Relaxed structures: CuZn(110) on TiO2(001) (anatase structure)

The metal film is strained to fit the substrate, and the learned potential PET-MAD placed it. DFT then relaxed the substrate's upper half and the film's two nearest planes, with the rest of the film rigid.

The interface (24 Cu, 40 O, 20 Ti and 24 Zn atoms), relaxed in r2SCAN+rVV10:
108
Lattice="3.7757 7.5513 0 -7.5513 3.7757 0 0 0 27.7251" pbc="T T F"
O 0.001 1.686 5.5
O -3.775 5.462 5.5
O 0.001 5.462 5.5
O -3.775 9.238 5.5
O 0.001 9.238 5.5
Ti 0.001 0.037 6.056
Ti -3.775 3.813 6.056
Ti 0.001 3.813 6.056
Ti -3.775 7.588 6.056
Ti 0.001 7.588 6.056
O -5.663 3.582 6.418
O -1.887 3.582 6.418
O -5.663 7.357 6.418
O -1.887 7.357 6.418
O 1.888 7.357 6.418
O 0 0.092 7.98
O -3.775 3.867 7.98
O 0 3.867 7.98
O -3.775 7.643 7.98
O 0 7.643 7.98
Ti -5.662 3.743 8.373
Ti -1.887 3.743 8.373
Ti -5.662 7.518 8.373
Ti -1.887 7.518 8.373
Ti 1.889 7.518 8.373
O -1.888 1.888 8.784
O -5.663 5.663 8.784
O -1.888 5.664 8.784
O 1.888 5.663 8.784
O -1.888 9.439 8.784
O -5.638 3.774 10.367
O -1.887 3.764 10.372
O -5.645 7.54 10.362
O 1.857 7.536 10.366
O -1.83 7.551 10.368
Ti -1.92 1.866 10.758
Ti 1.874 5.649 10.763
Ti -5.629 5.652 10.758
Ti -1.856 5.652 10.757
Ti -1.837 9.425 10.764
O -3.767 1.949 11.182
O -0.004 1.853 11.173
O 0.016 5.573 11.16
O -3.755 5.72 11.169
O -3.748 9.46 11.184
O -5.643 5.657 12.75
O -1.847 5.685 12.732
O -1.932 1.751 12.759
O 1.878 5.587 12.753
O -1.819 9.428 12.788
Ti 0.003 1.73 13.062
Ti -0.005 5.255 13.135
Ti -3.745 5.87 13.106
Ti -3.76 9.439 13.074
Ti -3.748 2.226 13.181
O -3.654 3.92 13.559
O -3.71 7.618 13.556
O -3.772 11.279 13.59
O -0.07 3.534 13.741
O -0.022 6.325 14.612
Cu -0.095 0.183 15.595
Zn -3.135 4.02 15.674
Zn -1.137 7.798 15.71
Zn -0.493 2.7 15.846
Zn 1.503 6.521 15.933
Cu -2.793 1.562 15.965
Cu -5.215 2.642 16.038
Zn -5.528 5.231 15.954
Cu -3.356 6.475 16.038
Zn -3.682 9.012 16.028
Cu -0.985 5.236 16.083
Cu 1.753 3.92 16.165
Zn -1.414 0.813 17.884
Zn -6.568 3.363 17.948
Cu -1.818 3.36 17.86
Cu 0.754 2.123 18.048
Cu -4.295 4.527 18.014
Zn 0.379 4.622 18.044
Cu 0.11 7.144 17.965
Cu -2.341 8.352 17.97
Zn -3.947 2.073 18.102
Cu 2.573 5.82 18.096
Zn -2.099 5.873 18.105
Zn -4.546 7.095 18.113
Cu -0.074 0.442 20.114
Cu -2.591 1.7 20.114
Cu -5.108 2.959 20.114
Zn -0.389 2.959 20.114
Zn -2.906 4.217 20.114
Cu 1.814 4.217 20.114
Zn -5.423 5.476 20.114
Cu -0.703 5.476 20.114
Cu -3.22 6.734 20.114
Zn 1.499 6.734 20.114
Zn -1.018 7.993 20.114
Zn -3.535 9.252 20.114
Zn -1.333 1.071 22.169
Zn -3.85 2.329 22.169
Cu 0.87 2.329 22.169
Zn -6.367 3.588 22.169
Cu -1.647 3.588 22.169
Cu -4.164 4.847 22.169
Zn 0.555 4.847 22.169
Zn -1.962 6.105 22.169
Cu 2.758 6.105 22.169
Zn -4.479 7.364 22.169
Cu 0.24 7.364 22.169
Cu -2.277 8.622 22.169

The substrate's slab alone (40 O and 20 Ti atoms), relaxed in r2SCAN+rVV10:
60
Lattice="3.7757 7.5513 0 -7.5513 3.7757 0 0 0 27.7251" pbc="T T F"
O 0.001 1.686 5.5
O -3.775 5.462 5.5
O 0.001 5.462 5.5
O -3.775 9.238 5.5
O 0.001 9.238 5.5
Ti 0.001 0.037 6.056
Ti -3.775 3.813 6.056
Ti 0.001 3.813 6.056
Ti -3.775 7.588 6.056
Ti 0.001 7.588 6.056
O -5.663 3.582 6.418
O -1.887 3.582 6.418
O -5.663 7.357 6.418
O -1.887 7.357 6.418
O 1.888 7.357 6.418
O 0 0.092 7.98
O -3.775 3.867 7.98
O 0 3.867 7.98
O -3.775 7.643 7.98
O 0 7.643 7.98
Ti -5.662 3.743 8.373
Ti -1.887 3.743 8.373
Ti -5.662 7.518 8.373
Ti -1.887 7.518 8.373
Ti 1.889 7.518 8.373
O -1.888 1.888 8.784
O -5.663 5.663 8.784
O -1.888 5.664 8.784
O 1.888 5.663 8.784
O -1.888 9.439 8.784
O -5.731 3.784 10.351
O -1.796 3.771 10.353
O 1.829 3.76 10.354
O 1.826 7.548 10.369
O -1.78 7.567 10.37
Ti -1.886 1.853 10.75
Ti -5.666 5.647 10.772
Ti -1.797 5.636 10.784
Ti 1.819 5.629 10.801
Ti -1.893 9.415 10.751
O -3.775 2.247 11.108
O -3.769 5.789 11.128
O -0.05 1.86 11.207
O 0.021 5.674 11.186
O -3.743 9.464 11.193
O 1.915 5.362 12.719
O -5.663 5.518 12.702
O -1.89 5.46 12.695
O -2.021 1.608 12.757
O -1.779 9.253 12.768
Ti -3.777 2.293 12.974
Ti -3.741 5.786 13.024
Ti -0.021 1.608 13.11
Ti -3.788 9.346 13.085
Ti -0.003 5.088 13.311
O -3.774 3.89 13.648
O -3.711 7.468 13.645
O -3.77 11.078 13.667
O -0.078 3.215 13.851
O 0.016 6.114 14.564

The strained film alone (24 Cu and 24 Zn atoms), relaxed in r2SCAN+rVV10:
48
Lattice="3.7757 7.5513 0 -7.5513 3.7757 0 0 0 27.7251" pbc="T T F"
Zn -0.484 2.759 15.835
Zn -3.007 4.025 15.83
Zn -5.522 5.282 15.835
Zn 1.406 6.541 15.834
Zn -1.115 7.798 15.832
Zn -3.632 9.057 15.836
Cu -0.165 0.239 15.976
Cu -2.693 1.508 15.993
Cu -5.206 2.762 15.994
Cu 1.715 4.021 15.995
Cu -0.806 5.277 15.994
Cu -3.319 6.539 15.995
Zn -1.443 0.85 18.022
Zn -3.961 2.107 18.032
Cu 0.756 2.102 18.006
Zn -6.482 3.369 18.025
Cu -1.764 3.36 17.998
Cu -4.281 4.617 18.003
Zn 0.442 4.625 18.03
Zn -2.073 5.883 18.032
Cu 2.641 5.877 18.005
Zn -4.59 7.143 18.031
Cu 0.129 7.134 18.002
Cu -2.39 8.394 18.001
Cu -0.074 0.442 20.114
Cu -2.591 1.7 20.114
Cu -5.108 2.959 20.114
Zn -0.389 2.959 20.114
Zn -2.906 4.217 20.114
Cu 1.814 4.217 20.114
Zn -5.423 5.476 20.114
Cu -0.703 5.476 20.114
Cu -3.22 6.734 20.114
Zn 1.499 6.734 20.114
Zn -1.018 7.993 20.114
Zn -3.535 9.252 20.114
Zn -1.333 1.071 22.169
Zn -3.85 2.329 22.169
Cu 0.87 2.329 22.169
Zn -6.367 3.588 22.169
Cu -1.647 3.588 22.169
Cu -4.164 4.847 22.169
Zn 0.555 4.847 22.169
Zn -1.962 6.105 22.169
Cu 2.758 6.105 22.169
Zn -4.479 7.364 22.169
Cu 0.24 7.364 22.169
Cu -2.277 8.622 22.169

The substrate's slab alone (40 O and 20 Ti atoms), relaxed in r2SCAN+rVV10:
60
Lattice="3.7757 7.5513 0 -7.5513 3.7757 0 0 0 27.7251" pbc="T T F"
O 0.001 1.686 5.5
O -3.775 5.462 5.5
O 0.001 5.462 5.5
O -3.775 9.238 5.5
O 0.001 9.238 5.5
Ti 0.001 0.037 6.056
Ti -3.775 3.813 6.056
Ti 0.001 3.813 6.056
Ti -3.775 7.588 6.056
Ti 0.001 7.588 6.056
O -5.663 3.582 6.418
O -1.887 3.582 6.418
O -5.663 7.357 6.418
O -1.887 7.357 6.418
O 1.888 7.357 6.418
O 0 0.092 7.98
O -3.775 3.867 7.98
O 0 3.867 7.98
O -3.775 7.643 7.98
O 0 7.643 7.98
Ti -5.662 3.743 8.373
Ti -1.887 3.743 8.373
Ti -5.662 7.518 8.373
Ti -1.887 7.518 8.373
Ti 1.889 7.518 8.373
O -1.888 1.888 8.784
O -5.663 5.663 8.784
O -1.888 5.664 8.784
O 1.888 5.663 8.784
O -1.888 9.439 8.784
O -5.663 3.776 10.367
O -1.888 3.776 10.367
O 1.888 3.776 10.367
O -1.888 7.551 10.367
O 1.888 7.551 10.367
Ti -1.888 1.854 10.777
Ti -5.663 5.63 10.777
Ti -1.888 5.63 10.777
Ti 1.888 5.63 10.777
Ti -1.888 9.406 10.777
O -3.776 1.979 11.169
O 0 1.979 11.169
O -3.776 5.755 11.169
O 0 5.755 11.169
O -3.776 9.531 11.169
O -1.887 1.693 12.731
O -5.663 5.468 12.731
O -1.887 5.468 12.731
O 1.888 5.468 12.731
O -1.888 9.244 12.731
Ti -3.775 1.923 13.093
Ti 0 1.923 13.093
Ti -3.775 5.699 13.093
Ti 0 5.699 13.093
Ti -3.775 9.474 13.093
O -3.775 3.572 13.649
O 0.001 3.572 13.649
O -3.775 7.348 13.649
O 0.001 7.348 13.649
O -3.775 11.124 13.649

The strained film alone (24 Cu and 24 Zn atoms), relaxed in r2SCAN+rVV10:
48
Lattice="3.7757 7.5513 0 -7.5513 3.7757 0 0 0 27.7251" pbc="T T F"
Zn -1.146 3.204 15.737
Zn -3.663 4.462 15.737
Zn -6.18 5.721 15.737
Zn 0.742 6.979 15.737
Zn -1.775 8.238 15.737
Zn -4.292 9.496 15.737
Cu -0.831 0.687 15.9
Cu -3.348 1.945 15.9
Cu -5.865 3.204 15.9
Cu 1.057 4.462 15.9
Cu -1.46 5.721 15.9
Cu -3.977 6.979 15.9
Zn -2.093 1.308 17.936
Zn -4.61 2.567 17.936
Cu 0.11 2.566 17.904
Zn -7.127 3.825 17.936
Cu -2.408 3.825 17.904
Cu -4.925 5.083 17.904
Zn -0.205 5.084 17.936
Zn -2.722 6.342 17.936
Cu 1.998 6.342 17.904
Zn -5.239 7.601 17.936
Cu -0.52 7.601 17.904
Cu -3.037 8.859 17.904
Cu -0.832 0.683 20.02
Cu -3.349 1.942 20.02
Cu -5.866 3.2 20.02
Zn -1.146 3.2 20.02
Zn -3.663 4.459 20.02
Cu 1.056 4.459 20.02
Zn -6.181 5.717 20.02
Cu -1.461 5.717 20.02
Cu -3.978 6.976 20.02
Zn 0.742 6.976 20.02
Zn -1.775 8.235 20.02
Zn -4.293 9.493 20.02
Zn -2.09 1.312 22.075
Zn -4.607 2.571 22.075
Cu 0.112 2.571 22.075
Zn -7.124 3.83 22.075
Cu -2.405 3.829 22.075
Cu -4.922 5.088 22.075
Zn -0.202 5.088 22.075
Zn -2.72 6.347 22.075
Cu 2 6.347 22.075
Zn -5.237 7.605 22.075
Cu -0.517 7.605 22.075
Cu -3.034 8.864 22.075
